Relaxed structures from a DFT study of one Ne atom in amorphous SiO2 of low density

They can include metastable forms, forms that only their symmetry keeps from distorting, and reference structures, such as a clean host or a free molecule. Many lattices were held, and may come from another functional. Learned potentials proposed many of the starting structures, and made any amorphous part.

A cell of the film with one added Ne (1 Ne, 72 O and 36 Si atoms), relaxed in r2SCAN+rVV10:
109
Lattice="12.0063 -0.0987 -0.417 -0.0958 12.1549 0.129 -0.4126 0.1279 12.502" pbc="T T T"
O 10.192 1.204 -0.214
O 7.914 2.519 -0.083
Si 7.577 4.077 -0.041
O 1.879 4.345 0.012
Si 10.812 10.119 0.101
O 11.821 11.395 0.12
O 8.911 4.938 0.348
O 1.626 7.007 0.292
O 11.698 8.779 0.277
O 7.887 12.049 0.283
O 0.764 1.864 0.494
Si 0.591 3.475 0.5
Si 1.279 8.531 0.71
O 7.234 9.53 0.698
Si 7.127 7.92 0.771
O 6.458 4.313 1.108
O 9.688 10.316 1.251
Si 8.119 10.768 1.258
O 8.514 7.338 1.398
Ne 2.781 11.852 1.524
Si 9.115 5.86 1.678
O 5.87 7.527 1.72
O 0.205 3.989 1.964
O 10.667 5.97 2.081
O 1.81 8.691 2.228
Si 6.732 4.467 2.693
O 8.223 5.142 2.845
O 7.693 11.126 2.79
Si -0.019 5.233 2.954
O 1.248 6.227 3.029
Si 5.298 7.027 3.156
O 3.714 7.221 3.245
O 5.598 5.435 3.303
Si 2.146 7.548 3.334
O 6.733 3 3.364
O 8.56 1.088 4.012
O 11.746 4.453 3.973
Si 8.333 11.611 4.208
O 6.035 7.86 4.354
O 9.695 10.736 4.399
Si 7.53 2.244 4.547
O 8.659 8.25 4.492
O 11.306 8.588 4.678
O 1.804 8.084 4.819
Si 9.865 9.236 5.008
Si 7.358 7.58 5.239
O 8.324 3.379 5.356
Si 11.403 5.009 5.439
O 7.395 5.964 5.388
O 6.45 1.53 5.52
O 9.871 5.465 5.518
O 7.446 11.329 5.56
Si 0.553 7.968 5.841
Si 8.441 4.867 5.94
O 0.293 6.406 6.163
Si 6.513 0.11 6.295
O 4.988 11.517 6.303
O 11.621 3.809 6.47
O 9.772 9.325 6.626
O 7.401 8.2 6.756
O 3.27 9.579 7.113
O 2.557 12.133 7.195
O 0.884 8.647 7.274
Si 3.802 11.087 7.291
O 8.229 4.742 7.544
Si 8.818 8.421 7.558
O 6.923 0.434 7.846
O 1.356 2.209 7.829
O 9.519 6.984 7.841
O 10.798 1.676 7.883
Si -0.072 2.932 8.1
Si 2.229 8.851 8.137
Si 1.854 0.734 8.257
Si 8.762 5.795 8.647
O 2.858 7.447 8.66
Si 11.126 0.373 8.811
O 4.414 11.128 8.789
O 0.428 12.03 8.783
O 9.81 11.48 8.915
O 8.671 9.099 8.988
Si 6.957 0.343 9.477
O 2.905 0.897 9.495
O -0.002 3.781 9.464
O 7.616 6.516 9.507
O 1.968 9.744 9.49
O 9.745 5.002 9.618
O 5.063 6.545 9.788
Si 8.887 10.459 9.786
O 7.379 11.011 9.982
Si 4.037 12.081 10.044
Si 11.201 4.592 10.103
Si 3.599 7.116 10.068
O 5.527 0.696 10.188
O 11.438 0.859 10.318
O 8.025 1.29 10.272
Si 6.442 6.324 10.583
O 0.127 5.989 10.781
O 2.776 6.023 10.915
O 3.677 8.471 10.97
Si 2.681 9.75 10.975
O 6.546 4.786 11.093
O 9.61 10.183 11.191
O 3.525 11.111 11.231
O 11.007 3.814 11.507
Si 1.421 5.916 11.762
O 6.532 7.387 11.804
Si 11.285 0.865 11.92
Si 8.216 1.312 11.903
O 1.597 9.641 12.157

A cell of the film with one added Ne (1 Ne, 72 O and 36 Si atoms), relaxed in r2SCAN+rVV10:
109
Lattice="12.0063 -0.0987 -0.417 -0.0958 12.1549 0.129 -0.4126 0.1279 12.502" pbc="T T T"
O 10.195 1.201 -0.236
O 7.923 2.522 -0.087
Si 7.582 4.08 -0.046
O 1.875 4.349 0.007
Si 10.811 10.12 0.095
O 11.822 11.394 0.115
O 8.915 4.942 0.347
O 1.631 7.012 0.287
O 11.697 8.779 0.268
O 7.889 12.052 0.275
O 0.763 1.865 0.488
Si 0.588 3.477 0.494
Si 1.278 8.534 0.704
O 7.235 9.532 0.692
Si 7.13 7.921 0.765
O 6.459 4.313 1.1
O 9.689 10.318 1.245
Si 8.12 10.77 1.251
O 8.517 7.341 1.395
Si 9.116 5.863 1.678
O 5.872 7.525 1.71
O 0.202 3.99 1.959
O 10.667 5.968 2.088
O 1.805 8.693 2.224
Si 6.73 4.468 2.686
O 8.219 5.145 2.841
O 7.693 11.13 2.782
Si -0.017 5.232 2.953
O 1.25 6.228 3.022
Si 5.297 7.027 3.147
O 3.714 7.226 3.235
O 5.594 5.435 3.294
Si 2.145 7.55 3.328
O 6.733 3 3.355
O 8.565 1.09 4.005
O 11.758 4.449 3.972
Si 8.335 11.613 4.2
O 6.033 7.86 4.345
O 9.696 10.736 4.39
Si 7.534 2.245 4.538
O 8.657 8.251 4.485
O 11.304 8.586 4.672
O 1.803 8.084 4.814
Ne 11.715 1.012 5.026
Si 9.863 9.236 5
Si 7.356 7.581 5.231
O 8.328 3.383 5.343
Si 11.403 5.012 5.433
O 7.393 5.966 5.382
O 6.455 1.532 5.512
O 9.871 5.473 5.496
O 7.447 11.331 5.551
Si 0.552 7.97 5.836
Si 8.444 4.87 5.927
O 0.294 6.408 6.16
Si 6.513 0.112 6.285
O 4.987 11.521 6.291
O 11.605 3.819 6.475
O 9.769 9.328 6.618
O 7.398 8.203 6.748
O 3.263 9.588 7.103
O 2.557 12.145 7.177
O 0.881 8.65 7.269
Si 3.798 11.095 7.277
O 8.239 4.742 7.532
Si 8.815 8.425 7.551
O 6.92 0.433 7.838
O 1.349 2.219 7.821
O 9.518 6.988 7.832
O 10.791 1.685 7.889
Si -0.078 2.94 8.1
Si 2.227 8.857 8.13
Si 1.847 0.74 8.24
Si 8.762 5.798 8.637
O 2.861 7.455 8.652
Si 11.126 0.374 8.801
O 4.408 11.134 8.776
O 0.42 12.033 8.751
O 9.808 11.484 8.912
O 8.667 9.104 8.98
Si 6.952 0.346 9.468
O 2.895 0.897 9.483
O -0.001 3.789 9.464
O 7.61 6.515 9.491
O 1.964 9.749 9.484
O 9.742 5.007 9.614
O 5.061 6.546 9.788
Si 8.883 10.462 9.78
O 7.376 11.015 9.978
Si 4.03 12.085 10.032
Si 11.197 4.598 10.1
Si 3.597 7.12 10.061
O 5.52 0.701 10.175
O 11.458 0.848 10.309
O 8.017 1.295 10.263
Si 6.443 6.326 10.576
O 0.119 5.996 10.782
O 2.77 6.026 10.904
O 3.673 8.474 10.964
Si 2.678 9.755 10.969
O 6.553 4.788 11.087
O 9.607 10.184 11.185
O 3.523 11.116 11.221
O 11.003 3.816 11.503
Si 1.418 5.921 11.757
O 6.54 7.389 11.796
Si 11.29 0.863 11.909
Si 8.217 1.314 11.892
O 1.597 9.648 12.154

A cell of the film with one added Ne (1 Ne, 72 O and 36 Si atoms), relaxed in r2SCAN+rVV10:
109
Lattice="12.0063 -0.0987 -0.417 -0.0958 12.1549 0.129 -0.4126 0.1279 12.502" pbc="T T T"
O 10.188 1.207 -0.206
O 7.91 2.522 -0.067
Si 7.574 4.081 -0.028
O 1.874 4.346 0.028
Si 10.805 10.12 0.113
O 11.813 11.395 0.127
O 1.622 7.01 0.304
O 11.692 8.78 0.289
O 7.883 12.052 0.296
O 8.908 4.941 0.362
O 0.759 1.865 0.507
Si 0.586 3.476 0.513
Si 1.273 8.533 0.723
O 7.23 9.533 0.712
Si 7.123 7.922 0.784
O 6.453 4.317 1.12
O 9.684 10.318 1.264
Si 8.115 10.77 1.272
O 8.509 7.34 1.414
Ne 2.684 11.754 1.635
Si 9.111 5.862 1.693
O 5.864 7.528 1.729
O 0.198 3.989 1.978
O 10.663 5.971 2.098
O 1.802 8.692 2.242
Si 6.726 4.47 2.706
O 7.688 11.129 2.803
O 8.217 5.143 2.859
Si -0.023 5.234 2.968
O 1.245 6.228 3.04
Si 5.293 7.03 3.166
O 5.592 5.438 3.314
O 3.71 7.227 3.257
Si 2.141 7.55 3.347
O 6.725 3.002 3.375
O 8.554 1.092 4.024
O 11.746 4.455 3.987
Si 8.329 11.615 4.22
O 6.032 7.864 4.362
O 9.691 10.74 4.41
O 8.657 8.253 4.504
Si 7.523 2.247 4.559
O 11.303 8.593 4.693
O 1.798 8.086 4.832
Si 9.861 9.241 5.021
Si 7.355 7.584 5.249
O 8.316 3.383 5.368
O 7.391 5.968 5.4
O 6.444 1.531 5.532
Si 11.4 5.012 5.453
O 9.867 5.466 5.527
O 7.443 11.332 5.573
Si 0.549 7.972 5.855
Si 8.436 4.87 5.951
O 0.287 6.411 6.178
Si 6.51 0.112 6.308
O 4.986 11.516 6.318
O 11.616 3.812 6.484
O 9.765 9.332 6.638
O 7.394 8.206 6.765
O 3.266 9.58 7.129
O 2.554 12.134 7.205
O 0.88 8.65 7.29
Si 3.799 11.088 7.305
O 8.228 4.745 7.556
Si 8.811 8.427 7.569
O 1.35 2.21 7.84
O 6.919 0.437 7.859
O 10.792 1.677 7.896
O 9.514 6.989 7.851
Si -0.077 2.933 8.113
Si 2.224 8.854 8.153
Si 1.848 0.733 8.267
Si 8.759 5.8 8.658
O 2.852 7.45 8.678
Si 11.122 0.374 8.823
O 4.41 11.13 8.803
O 0.422 12.03 8.792
O 9.805 11.482 8.932
O 8.66 9.104 8.997
Si 6.951 0.347 9.49
O 2.898 0.897 9.505
O -0.008 3.781 9.477
O 7.611 6.519 9.516
O 1.964 9.749 9.506
O 9.743 5.009 9.63
O 5.059 6.549 9.804
Si 8.879 10.461 9.8
O 7.373 11.016 9.998
Si 11.198 4.595 10.115
Si 3.595 7.119 10.085
Si 4.032 12.084 10.057
O 5.52 0.701 10.199
O 11.438 0.863 10.329
O 8.018 1.295 10.285
Si 6.44 6.328 10.596
O 0.125 5.99 10.794
O 2.774 6.024 10.932
O 3.672 8.474 10.987
Si 2.677 9.755 10.991
O 6.545 4.789 11.105
O 9.601 10.178 11.204
O 3.521 11.116 11.246
O 11.003 3.816 11.52
Si 1.418 5.918 11.777
O 6.533 7.39 11.816
Si 11.28 0.867 11.93
Si 8.211 1.316 11.915
O 1.593 9.646 12.173

A cell of the film with one added Ne (1 Ne, 72 O and 36 Si atoms), relaxed in r2SCAN+rVV10:
109
Lattice="12.0063 -0.0987 -0.417 -0.0958 12.1549 0.129 -0.4126 0.1279 12.502" pbc="T T T"
O 10.21 1.212 -0.225
O 7.934 2.529 -0.085
Si 7.594 4.087 -0.045
O 1.895 4.354 0.006
Si 10.828 10.13 0.099
O 11.839 11.404 0.109
O 8.928 4.949 0.344
O 1.637 7.016 0.28
O 11.715 8.79 0.279
O 7.904 12.06 0.28
O 0.781 1.872 0.488
Si 0.608 3.483 0.494
Si 1.295 8.539 0.702
O 7.255 9.54 0.695
Si 7.144 7.93 0.769
O 6.475 4.322 1.104
O 9.708 10.331 1.251
Si 8.138 10.779 1.256
O 8.531 7.348 1.397
Si 9.133 5.869 1.675
O 5.887 7.537 1.717
O 0.22 3.997 1.958
O 10.685 5.979 2.077
O 1.834 8.695 2.217
Si 6.75 4.476 2.69
O 8.241 5.15 2.841
O 7.71 11.137 2.787
Si -0.002 5.24 2.949
O 1.266 6.235 3.021
Si 5.315 7.035 3.153
O 3.731 7.228 3.244
O 5.616 5.444 3.299
Si 2.163 7.556 3.327
O 6.75 3.009 3.36
Ne 0.517 11.043 3.583
O 8.578 1.098 4.009
O 11.764 4.461 3.967
Si 8.35 11.622 4.205
O 6.048 7.87 4.351
O 9.711 10.746 4.396
Si 7.549 2.255 4.544
O 8.671 8.262 4.49
O 11.316 8.591 4.679
O 1.814 8.097 4.809
Si 9.878 9.246 5.007
Si 7.372 7.59 5.236
O 8.345 3.391 5.349
Si 11.419 5.018 5.432
O 7.411 5.974 5.383
O 6.47 1.542 5.519
O 9.888 5.48 5.509
O 7.462 11.339 5.556
Si 0.568 7.976 5.835
Si 8.459 4.879 5.933
O 0.314 6.412 6.158
Si 6.529 0.121 6.291
O 5.003 11.53 6.296
O 11.628 3.816 6.463
O 9.783 9.339 6.625
O 7.413 8.21 6.754
O 3.286 9.588 7.104
O 2.569 12.14 7.183
O 0.9 8.655 7.268
Si 3.816 11.097 7.282
O 8.249 4.752 7.538
Si 8.83 8.433 7.556
O 6.938 0.441 7.843
O 1.365 2.216 7.817
O 9.534 6.996 7.837
O 10.808 1.68 7.875
Si -0.062 2.937 8.091
Si 2.246 8.86 8.129
Si 1.864 0.74 8.245
Si 8.778 5.806 8.642
O 2.876 7.458 8.654
Si 11.141 0.379 8.804
O 4.427 11.138 8.78
O 0.44 12.036 8.772
O 9.824 11.486 8.917
O 8.68 9.109 8.986
Si 6.97 0.352 9.473
O 2.916 0.905 9.483
O 0.008 3.784 9.456
O 7.631 6.524 9.501
O 1.984 9.754 9.482
O 9.76 5.012 9.614
O 5.08 6.556 9.786
Si 8.899 10.467 9.787
O 7.393 11.022 9.985
Si 4.049 12.092 10.035
Si 11.216 4.599 10.095
Si 3.615 7.126 10.062
O 5.538 0.707 10.179
O 11.46 0.869 10.309
O 8.036 1.302 10.268
Si 6.459 6.334 10.58
O 0.145 5.994 10.769
O 2.792 6.032 10.909
O 3.691 8.481 10.965
Si 2.695 9.761 10.968
O 6.563 4.796 11.09
O 9.622 10.187 11.192
O 3.537 11.123 11.223
O 11.023 3.822 11.501
Si 1.436 5.925 11.753
O 6.55 7.397 11.801
Si 11.303 0.875 11.91
Si 8.232 1.323 11.898
O 1.61 9.653 12.149

A cell of the film with one added Ne (1 Ne, 72 O and 36 Si atoms), relaxed in r2SCAN+rVV10:
109
Lattice="12.4494 0.5335 -0.5064 0.535 12.3085 0.1234 -0.499 0.114 12.1183" pbc="T T T"
O 7.394 6.506 -0.126
O 11.621 1.929 -0.027
Si 11.58 10.513 0.039
Si 7.785 3.3 0.052
Si 4.269 9.172 0.072
Si 10.777 3.228 0.425
O 9.209 2.826 0.679
O 11.168 6.375 0.655
Si 6.343 5.662 0.792
O 2.915 9.687 0.786
Ne 7.386 11.444 0.932
O 10.355 10.084 1
O 6.96 4.2 1.121
O 1.227 7.669 1.226
Si 2.053 6.274 1.268
O 5.174 8.564 1.27
O 0.435 10.137 1.497
O 11.476 3.983 1.693
Si 1.69 9.156 1.687
Si 11.988 5.533 1.797
O 1.132 5.14 1.964
O 3.429 6.6 2.071
O 6.024 6.346 2.226
Si 4.815 7.409 2.362
Si 10.288 9.869 2.601
O 8.741 9.582 3.024
O 11.264 8.664 3.053
O 2.137 9.083 3.228
O 11.705 6.114 3.274
O 10.781 11.207 3.399
O 4.626 8.129 3.786
O 6.634 10.9 4.037
Si 11.684 7.508 4.101
O 3.96 10.668 4.096
Si 3.414 9.138 4.209
Si 7.957 10.025 4.37
O 9.523 0.931 4.81
Si 5.264 11.236 4.848
Si 10.383 11.658 4.903
O 4.695 0.523 5.033
O 7.502 8.759 5.25
O 0.69 7.246 5.255
O 10.583 7.476 5.288
O 9.005 10.88 5.287
O 7.027 1.646 5.55
O 2.922 8.653 5.653
Si 8.615 1.762 5.847
O 9.027 3.324 5.755
O 11.555 11.295 5.947
Si 5.607 1.221 6.19
O 5.224 10.449 6.271
Si 1.703 7.873 6.359
O 4.837 2.495 6.811
O 7.542 5.272 6.808
Si 10.204 7.047 6.8
Si 7.446 8.475 6.84
Si 8.88 4.402 6.949
O 10.108 5.434 6.9
O 6.207 7.455 7.103
O 2.316 6.66 7.245
O 0.935 9.006 7.216
Si 12.477 10.797 7.161
O 8.851 7.792 7.265
O 8.915 1.215 7.356
O 6.413 12.408 7.471
Si 5.978 10.849 7.647
O 5.186 5 7.676
Si 6.435 5.989 7.739
O 7.229 9.82 7.738
O 11.366 7.45 7.824
O 2.918 4.029 7.901
Si 4.481 3.578 7.961
O 0.95 11.482 8.261
O 8.778 3.607 8.358
Si 2.39 5.496 8.376
O 11.591 10.274 8.431
Si 8.667 2.031 8.744
O 0.892 5.283 8.937
O 4.99 10.72 8.908
O 7.204 1.635 9.298
O 6.837 6.266 9.28
O 4.929 2.953 9.397
Si -0.103 6.409 9.501
O 3.34 5.978 9.601
Si 12.382 9.698 9.739
O 9.81 1.736 9.815
Si 1.375 11.67 9.833
O 0.669 7.758 9.957
O 2.936 12.076 9.953
Si 5.833 1.817 10.147
Si 4.46 11.549 10.195
O 4.935 0.481 10.303
O 11.621 6.366 10.283
O -0.123 0.419 10.481
O 9.072 6.579 10.592
O 1.122 10.228 10.554
Si 7.58 5.976 10.664
Si 10.925 1.105 10.782
O 7.572 4.364 10.881
O 11.349 9.542 10.977
Si 3.346 6.427 11.14
Si 10.42 5.988 11.244
O 3.501 8.045 11.181
O 10.336 4.376 11.299
O 10.828 12.022 11.41
O 4.472 10.529 11.451
O 6.318 2.228 11.646
O 1.973 5.956 11.882
O 4.529 5.678 11.96

A cell of the film with one added Ne (1 Ne, 72 O and 36 Si atoms), relaxed in r2SCAN+rVV10:
109
Lattice="12.4494 0.5335 -0.5064 0.535 12.3085 0.1234 -0.499 0.114 12.1183" pbc="T T T"
O 7.395 6.507 -0.122
O 11.623 1.931 -0.027
Si 11.58 10.514 0.04
Si 7.786 3.301 0.054
Si 4.274 9.171 0.075
Si 10.779 3.23 0.425
O 9.211 2.826 0.679
O 11.168 6.377 0.656
Si 6.343 5.661 0.795
O 2.919 9.688 0.788
O 10.358 10.085 1.003
O 6.961 4.199 1.124
O 1.229 7.67 1.226
Si 2.054 6.274 1.269
O 5.176 8.56 1.273
O 0.437 10.137 1.496
O 11.477 3.985 1.694
Si 1.693 9.157 1.687
Si 11.988 5.535 1.798
O 1.133 5.141 1.964
O 3.429 6.598 2.074
O 6.024 6.343 2.23
Si 4.816 7.407 2.365
Si 10.289 9.871 2.603
O 8.742 9.587 3.025
O 11.263 8.665 3.057
O 2.139 9.084 3.229
O 11.705 6.115 3.276
O 10.783 11.209 3.401
O 4.627 8.128 3.789
O 6.636 10.902 4.043
Si 11.684 7.509 4.104
O 3.962 10.667 4.1
Si 3.415 9.138 4.211
Si 7.959 10.027 4.374
O 9.524 0.932 4.812
Si 5.265 11.236 4.852
Si 10.386 11.659 4.905
O 4.695 0.522 5.037
O 0.691 7.245 5.257
O 10.583 7.475 5.29
O 7.505 8.759 5.252
O 9.009 10.88 5.291
O 7.027 1.647 5.553
O 2.922 8.653 5.654
Si 8.616 1.762 5.849
O 9.028 3.325 5.757
O 11.559 11.298 5.949
Si 5.608 1.221 6.193
O 5.225 10.449 6.276
Si 1.703 7.873 6.361
O 4.838 2.495 6.814
O 7.544 5.273 6.811
Si 10.205 7.046 6.802
Si 7.448 8.475 6.842
O 10.109 5.433 6.903
Si 8.881 4.402 6.951
O 6.209 7.456 7.104
O 2.316 6.66 7.247
O 0.935 9.006 7.218
Si 12.479 10.798 7.163
O 8.852 7.792 7.268
O 8.916 1.215 7.358
O 6.414 12.408 7.474
O 5.188 5.001 7.678
Si 6.436 5.99 7.742
O 7.233 9.82 7.739
Si 5.981 10.849 7.651
O 11.367 7.45 7.825
O 2.921 4.029 7.905
Si 4.483 3.579 7.964
O 0.953 11.483 8.265
O 8.778 3.607 8.361
Si 2.392 5.496 8.379
O 11.592 10.276 8.432
Si 8.669 2.03 8.746
O 0.894 5.284 8.94
O 4.996 10.717 8.914
O 7.207 1.634 9.301
O 6.836 6.27 9.283
O 4.933 2.953 9.399
Si -0.102 6.409 9.503
O 3.343 5.98 9.602
Si 12.38 9.699 9.74
O 9.814 1.736 9.815
Si 1.378 11.668 9.837
O 0.669 7.759 9.959
O 2.94 12.072 9.958
Si 5.836 1.817 10.149
Si 4.465 11.547 10.199
O 4.938 0.481 10.306
O 11.621 6.367 10.285
O -0.119 0.418 10.485
O 9.072 6.581 10.595
O 1.121 10.228 10.558
Si 7.58 5.978 10.667
Si 10.928 1.106 10.784
Ne 7.568 9.508 10.828
O 7.573 4.366 10.883
O 11.346 9.543 10.977
Si 3.348 6.427 11.141
Si 10.419 5.99 11.245
O 3.504 8.045 11.182
O 10.336 4.378 11.301
O 10.829 12.023 11.412
O 4.478 10.53 11.457
O 6.319 2.228 11.648
O 1.974 5.957 11.883
O 4.531 5.678 11.963

A cell of the film with one added Ne (1 Ne, 72 O and 36 Si atoms), relaxed in r2SCAN+rVV10:
109
Lattice="12.4494 0.5335 -0.5064 0.535 12.3085 0.1234 -0.499 0.114 12.1183" pbc="T T T"
O 7.402 6.505 -0.128
O 11.631 1.93 -0.026
Si 11.59 10.515 0.038
Si 7.795 3.3 0.052
Si 4.28 9.171 0.071
Si 10.787 3.229 0.425
O 9.219 2.827 0.679
O 11.18 6.376 0.652
Si 6.351 5.661 0.791
O 2.925 9.687 0.783
O 10.368 10.083 1
O 6.969 4.199 1.121
O 1.237 7.669 1.226
Si 2.063 6.274 1.268
O 5.182 8.562 1.27
O 0.446 10.137 1.496
O 11.486 3.985 1.694
Si 1.701 9.156 1.686
Si 11.998 5.534 1.796
O 1.143 5.139 1.962
O 3.438 6.597 2.072
O 6.033 6.343 2.226
Si 4.825 7.407 2.362
Si 10.299 9.872 2.601
O 8.751 9.588 3.023
O 11.273 8.666 3.055
O 2.149 9.084 3.227
O 11.716 6.116 3.273
O 10.793 11.21 3.398
O 4.637 8.127 3.787
O 6.648 10.904 4.041
Si 11.693 7.51 4.101
O 3.974 10.667 4.095
Si 3.426 9.138 4.208
Si 7.97 10.027 4.372
O 9.535 0.932 4.812
Si 5.275 11.238 4.848
Si 10.397 11.659 4.904
O 4.705 0.524 5.033
O 7.513 8.76 5.249
O 0.699 7.247 5.257
O 10.59 7.474 5.286
O 9.021 10.878 5.29
O 7.038 1.647 5.552
O 2.932 8.654 5.651
Si 8.627 1.762 5.849
O 9.041 3.324 5.756
O 11.571 11.297 5.945
Si 5.618 1.222 6.19
O 5.232 10.451 6.272
Si 1.713 7.874 6.36
O 4.847 2.495 6.811
O 7.552 5.272 6.805
Si 10.213 7.048 6.799
Si 7.456 8.476 6.839
Si 8.89 4.402 6.95
O 10.116 5.435 6.903
O 6.217 7.455 7.101
O 2.326 6.66 7.244
O 0.948 9.008 7.218
Si 12.491 10.799 7.161
O 8.861 7.793 7.265
O 8.928 1.216 7.358
O 6.422 12.409 7.471
Ne 11.772 2.936 7.577
Si 5.987 10.85 7.648
O 5.195 5 7.675
Si 6.445 5.989 7.737
O 7.237 9.82 7.737
O 11.377 7.452 7.819
O 2.928 4.028 7.901
Si 4.491 3.578 7.961
O 0.961 11.487 8.263
O 8.783 3.608 8.36
Si 2.399 5.495 8.375
O 11.603 10.276 8.429
Si 8.678 2.031 8.745
O 0.9 5.282 8.932
O 5 10.72 8.908
O 7.216 1.633 9.3
O 6.847 6.265 9.278
O 4.942 2.953 9.396
Si -0.094 6.408 9.498
O 3.349 5.977 9.6
Si 12.392 9.698 9.737
O 9.823 1.739 9.815
Si 1.387 11.67 9.836
O 0.678 7.757 9.957
O 2.947 12.077 9.956
Si 5.845 1.816 10.147
Si 4.471 11.549 10.196
O 4.945 0.481 10.304
O 11.628 6.364 10.279
O -0.11 0.418 10.485
O 9.081 6.579 10.593
O 1.134 10.227 10.552
Si 7.589 5.975 10.663
Si 10.937 1.107 10.783
O 7.582 4.364 10.881
O 11.359 9.544 10.976
Si 3.356 6.426 11.139
Si 10.429 5.987 11.242
O 3.513 8.044 11.178
O 10.345 4.376 11.299
O 10.838 12.024 11.411
O 4.486 10.529 11.453
O 6.328 2.227 11.646
O 1.982 5.958 11.881
O 4.538 5.676 11.96

A cell of the film with one added Ne (1 Ne, 72 O and 36 Si atoms), relaxed in r2SCAN+rVV10:
109
Lattice="12.4494 0.5335 -0.5064 0.535 12.3085 0.1234 -0.499 0.114 12.1183" pbc="T T T"
O 7.393 6.505 -0.125
O 11.62 1.93 -0.027
Si 11.579 10.513 0.039
Si 7.784 3.299 0.054
Si 4.269 9.171 0.072
Si 10.776 3.228 0.426
O 9.208 2.824 0.681
O 11.166 6.375 0.657
Si 6.342 5.66 0.793
O 2.914 9.686 0.785
O 10.356 10.082 1.001
O 6.959 4.198 1.124
O 1.226 7.667 1.226
Si 2.052 6.272 1.267
O 5.17 8.561 1.272
O 0.435 10.136 1.498
O 11.474 3.983 1.695
Si 1.69 9.154 1.687
Si 11.988 5.532 1.798
O 1.132 5.136 1.96
O 3.426 6.596 2.073
O 6.021 6.343 2.227
Si 4.813 7.406 2.363
Si 10.288 9.868 2.601
O 8.741 9.58 3.023
O 11.265 8.663 3.054
O 2.138 9.081 3.228
O 11.712 6.115 3.275
O 10.78 11.206 3.399
Ne 8.681 5.651 3.619
O 4.625 8.126 3.788
O 6.635 10.897 4.04
Si 11.686 7.509 4.102
O 3.962 10.665 4.096
Si 3.414 9.136 4.209
Si 7.958 10.021 4.371
O 9.52 0.928 4.811
Si 5.264 11.233 4.849
Si 10.383 11.656 4.904
O 4.694 0.52 5.034
O 0.692 7.246 5.256
O 10.585 7.478 5.289
O 7.502 8.754 5.25
O 9.007 10.874 5.289
O 7.025 1.646 5.551
O 2.923 8.653 5.654
Si 8.613 1.76 5.847
O 9.027 3.322 5.753
O 11.557 11.295 5.946
Si 5.605 1.219 6.191
O 5.223 10.447 6.273
Si 1.704 7.873 6.361
O 4.834 2.492 6.812
O 7.541 5.27 6.805
Si 10.204 7.046 6.799
Si 7.446 8.472 6.841
Si 8.879 4.4 6.945
O 10.107 5.432 6.895
O 6.206 7.453 7.104
O 2.316 6.66 7.247
O 0.936 9.006 7.218
Si 12.478 10.797 7.162
O 8.851 7.789 7.266
O 8.913 1.214 7.356
O 6.413 12.406 7.471
Si 5.978 10.847 7.649
O 5.185 4.997 7.674
Si 6.435 5.986 7.738
O 7.229 9.817 7.738
O 11.365 7.447 7.824
O 2.918 4.028 7.903
Si 4.48 3.576 7.962
O 0.95 11.483 8.262
O 8.776 3.607 8.356
Si 2.39 5.495 8.378
O 11.591 10.274 8.431
Si 8.667 2.03 8.744
O 0.892 5.283 8.939
O 4.991 10.718 8.91
O 7.205 1.634 9.301
O 6.836 6.262 9.28
O 4.93 2.952 9.397
Si -0.104 6.407 9.502
O 3.342 5.977 9.601
Si 12.38 9.698 9.739
O 9.811 1.736 9.813
Si 1.375 11.669 9.835
O 0.667 7.757 9.958
O 2.937 12.074 9.955
Si 5.833 1.816 10.148
Si 4.461 11.548 10.197
O 4.935 0.48 10.304
O 11.619 6.365 10.284
O -0.122 0.418 10.483
O 9.071 6.579 10.594
O 1.121 10.227 10.554
Si 7.579 5.974 10.665
Si 10.925 1.106 10.783
O 7.572 4.363 10.883
O 11.347 9.543 10.977
Si 3.347 6.426 11.14
Si 10.418 5.988 11.245
O 3.502 8.044 11.179
O 10.333 4.376 11.301
O 10.827 12.023 11.412
O 4.474 10.528 11.454
O 6.316 2.227 11.648
O 1.972 5.957 11.88
O 4.529 5.676 11.962
